Crystal record: AuGeSb (P213)

AuGeSb was derived from AuSnSb (P213; itself a constructed crystal) by replacing Sn by Ge.

How was it computed?
We optimised the atoms and lattice with plane-wave PBEsol in GPAW, keeping the symmetry. We then ran the hybrid HSE06 (VASP) on the result. For comparison we relaxed it with the machine-learned potential PET-MAD-S 1.6 and r2SCAN (VASP).

Computing times, on virtual CPUs of a shared Intel Xeon server
Method | k-points | One run
PBEsol (GPAW) | 5×5×5 | 2.2 min on 2 CPUs
r2SCAN (VASP) | 5×5×5 | not given
HSE06 (VASP) | 6×6×6 | not given
PET-MAD-S 1.6 | n/a | under 1 s on 1 CPU
One run is the wall time to compute the 12-atom cell from scratch, at fixed geometry with those k-points, plus any analysis of its bands, orbitals and charges, which differs between methods. HSE06 (VASP) takes its exact exchange from every second k-point along each axis.

HSE06 tends to make a metal's bands too wide and its moments too large, so a GGA is often nearer to measurement. The density of states is a broadened average over interpolated bands, and can be 20% or more from the value at the Fermi level itself.

Where are the atoms?
The crystal is cubic (P213). Its primitive cell in extended XYZ format, in Å:
12
Lattice="-6.3962 0 0 0 -6.3962 0 0 0 6.3962" pbc="T T T"
Ge -2.44 -2.44 2.44
Ge -0.758 -3.956 5.638
Ge -5.638 -0.758 3.956
Ge -3.956 -5.638 0.758
Sb -3.989 -3.989 3.989
Sb -5.606 -2.408 0.791
Sb -0.791 -5.606 2.408
Sb -2.408 -0.791 5.606
Au -6.312 -6.312 6.312
Au -3.282 -0.084 3.114
Au -3.114 -3.282 0.084
Au -0.084 -3.114 3.282

What is known of its stability?
At 0 K, PET-MAD-S 1.6 finds no imaginary vibration at the zone centre.

What does the calculation predict?
Formation energy (eV/atom): PBEsol gives −0.064, PET-MAD-S 1.6 gives 0.004, r2SCAN gives 0.002
Volume per atom (Å³): PBEsol gives 21.81, PET-MAD-S 1.6 gives 22.24, r2SCAN gives 22.21
Bulk modulus (GPa): PET-MAD-S 1.6 gives 89
Density of states within 0.4 eV of E_F (states/eV per atom): PBEsol gives 0.37, HSE06 gives 0.25, r2SCAN gives 0.34

It has no band gap in PBEsol. It has none in HSE06 either. BEEF-vdW in the program VASP disagrees on the volume per atom, giving 23.81 Å³.